Relaxed surfaces of SrCu2Si2 (I4/mmm)

Miller indices refer to the conventional cell with roughly a = 4.2 Å, c = 9.9 Å. A slab's termination, or an adsorbate's site, needn't be the most stable one. Unless it was free, the lattice is the bulk crystal's, which may come from another functional.

A (103) slab (12 Cu, 12 Si and 6 Sr atoms), relaxed in r2SCAN:
30
Lattice="4.1773 0 0 -2.0887 7.9803 0 0 0 29.6279" pbc="T T F"
Cu 2.089 1.484 8.086
Sr 2.089 4.801 8.236
Si 0 7.164 8.353
Si 0 2.426 8.564
Cu 0 0.076 8.845
Cu 0 6.088 10.452
Si 0 3.757 10.568
Sr 2.089 1.423 10.988
Si 2.089 6.99 11.204
Cu 2.089 4.589 11.542
Cu 0 2.961 12.861
Si 0 0.562 13.166
Sr 0 6.112 13.558
Si 2.089 3.727 13.839
Cu 2.089 1.287 14.198
Cu 2.089 7.674 15.43
Si 2.089 5.235 15.788
Sr 0 2.85 16.07
Si 2.089 0.42 16.462
Cu 0 6.001 16.766
Cu 2.089 4.373 18.086
Si 2.089 1.971 18.424
Sr 2.089 7.539 18.64
Si 0 5.205 19.059
Cu 0 2.874 19.176
Cu 2.089 0.906 20.783
Si 0 6.536 21.064
Si 0 1.797 21.275
Sr 2.089 4.161 21.392
Cu 2.089 7.477 21.542

A (112) slab (12 Cu, 12 Si and 6 Sr atoms), relaxed in r2SCAN:
30
Lattice="5.7574 0 0 0 5.9076 0 0 0 29.34" pbc="T T F"
Si 3.142 0 7.744
Sr 4.234 2.954 8.119
Cu 1.374 1.256 8.629
Cu 1.374 4.652 8.629
Si 5.143 0 8.945
Si 1.697 2.954 10.199
Cu 5.623 1.491 10.814
Cu 5.623 4.416 10.814
Sr 2.791 0 10.989
Si 3.818 2.954 11.455
Si 0.134 0 12.742
Cu 4.084 1.5 13.418
Sr 1.218 2.954 13.386
Cu 4.084 4.408 13.418
Si 2.246 0 14.035
Si 4.418 2.954 15.305
Cu 2.581 1.454 15.922
Cu 2.581 4.453 15.922
Sr 5.447 0 15.954
Si 0.773 2.954 16.598
Si 2.846 0 17.885
Sr 3.873 2.954 18.351
Cu 1.042 1.462 18.526
Cu 1.042 4.445 18.526
Si 4.967 0 19.141
Si 1.521 2.954 20.394
Cu 5.291 1.698 20.711
Cu 5.291 4.209 20.711
Sr 2.43 0 21.221
Si 3.523 2.954 21.596

A (101) slab (16 Cu, 16 Si and 8 Sr atoms), relaxed in r2SCAN:
40
Lattice="5.7574 0 0 -2.7266 7.7855 0 0 0 30.7911" pbc="T T F"
Sr -2.587 7.748 7.761
Cu 2.982 1.12 8.992
Cu -1.319 4.976 9.019
Si 0.431 6.545 9.007
Si 4.788 2.647 9.103
Si 1.057 1.858 10.131
Si 2.478 5.734 10.067
Cu 2.911 3.379 10.448
Cu -1.387 7.236 10.564
Sr 4.262 0.579 11.593
Sr 0.039 4.473 11.578
Cu 2.88 5.598 12.48
Cu 1.361 1.715 12.566
Si 3.189 3.247 12.964
Si -1.061 7.132 12.99
Si 1.06 6.316 13.94
Si -0.476 2.425 13.958
Cu 1.367 3.945 14.435
Cu 5.605 0.068 14.46
Sr 2.73 1.174 15.405
Sr -1.519 5.078 15.387
Cu 1.364 6.184 16.332
Cu -0.156 2.308 16.356
Si 1.687 3.828 16.833
Si -2.575 7.722 16.851
Si 3.78 3.006 17.827
Si -0.454 6.906 17.801
Cu -0.15 4.537 18.225
Cu 4.089 0.654 18.311
Sr 1.172 1.779 19.213
Sr 2.707 5.673 19.198
Cu -0.128 6.802 20.227
Cu 4.058 2.873 20.343
Si 4.491 0.519 20.724
Si 0.154 4.394 20.66
Si 2.18 3.606 21.688
Cu 2.531 1.276 21.772
Cu -1.771 5.133 21.799
Si -1.947 7.493 21.784
Sr 1.072 6.29 23.03

A (102) slab (28 Cu, 28 Si and 14 Sr atoms), relaxed in r2SCAN:
70
Lattice="8.3546 0 0 0 12.9419 0 0 0 26.566" pbc="T T F"
Sr 2.083 5.412 7.804
Cu 2.088 2.05 8.071
Cu 6.267 2.012 8.069
Si 4.198 3.076 8.372
Si 8.333 3.075 8.376
Si 2.09 12.742 8.783
Si 6.265 12.708 8.769
Cu 4.182 0.777 8.978
Cu 8.351 0.777 8.981
Sr 4.18 10.316 9.202
Sr 8.353 10.316 9.198
Cu 4.21 6.982 9.656
Cu 8.325 6.977 9.669
Si 2.089 7.961 9.975
Si 6.268 8.022 10.041
Si 4.191 4.704 10.102
Si 8.34 4.698 10.116
Cu 6.266 5.724 10.84
Sr 2.09 2.473 10.937
Sr 6.265 2.472 10.914
Cu 2.088 5.678 10.92
Cu 2.089 12.023 11.038
Cu 6.266 12.03 11.027
Si 0.005 0.148 11.569
Si 4.172 0.138 11.565
Si 2.09 9.752 11.652
Si 6.266 9.779 11.706
Cu 0.016 10.8 12.397
Cu 4.162 10.793 12.432
Cu 4.191 4.345 12.492
Cu 8.344 4.331 12.512
Sr 0 7.564 12.538
Sr 4.178 7.552 12.527
Si 4.18 2.024 13.236
Si 8.35 2.007 13.234
Si 2.086 5.254 13.33
Si 6.27 5.271 13.332
Sr 2.088 12.668 14.039
Sr 6.266 12.655 14.028
Cu 2.075 2.933 14.074
Cu 6.277 2.947 14.054
Cu 2.104 9.427 14.134
Cu 6.25 9.419 14.169
Si 0 10.441 14.86
Si 4.176 10.467 14.914
Si 2.094 7.14 15.001
Si 6.261 7.13 14.997
Cu 0 8.189 15.539
Cu 4.177 8.197 15.528
Cu 4.178 1.599 15.647
Sr 4.176 4.804 15.629
Cu 0 1.554 15.726
Sr 0.001 4.806 15.652
Si 6.28 2.58 16.45
Si 2.075 2.574 16.464
Si 8.352 12.198 16.525
Si 4.177 12.259 16.591
Cu 2.056 0.296 16.91
Cu 6.296 0.301 16.897
Sr 2.086 9.903 17.364
Sr 6.268 9.904 17.368
Cu 2.084 6.5 17.588
Cu 6.27 6.501 17.585
Si 0.001 7.512 17.797
Si 4.176 7.477 17.783
Si 2.068 4.201 18.194
Si 6.288 4.202 18.19
Cu 4.178 5.228 18.495
Cu -0.001 5.265 18.497
Sr 4.183 1.865 18.762
